Relaxed crystal structures

PaPb3 (Pm-3m), relaxed in OFR2:
{"group": "Pm-3m", "cell": {"a": 4.744}, "sites": [["Pa", "1a", 0, 0, 0], ["Pb", "3c", 0, 0.5, 0.5]]}
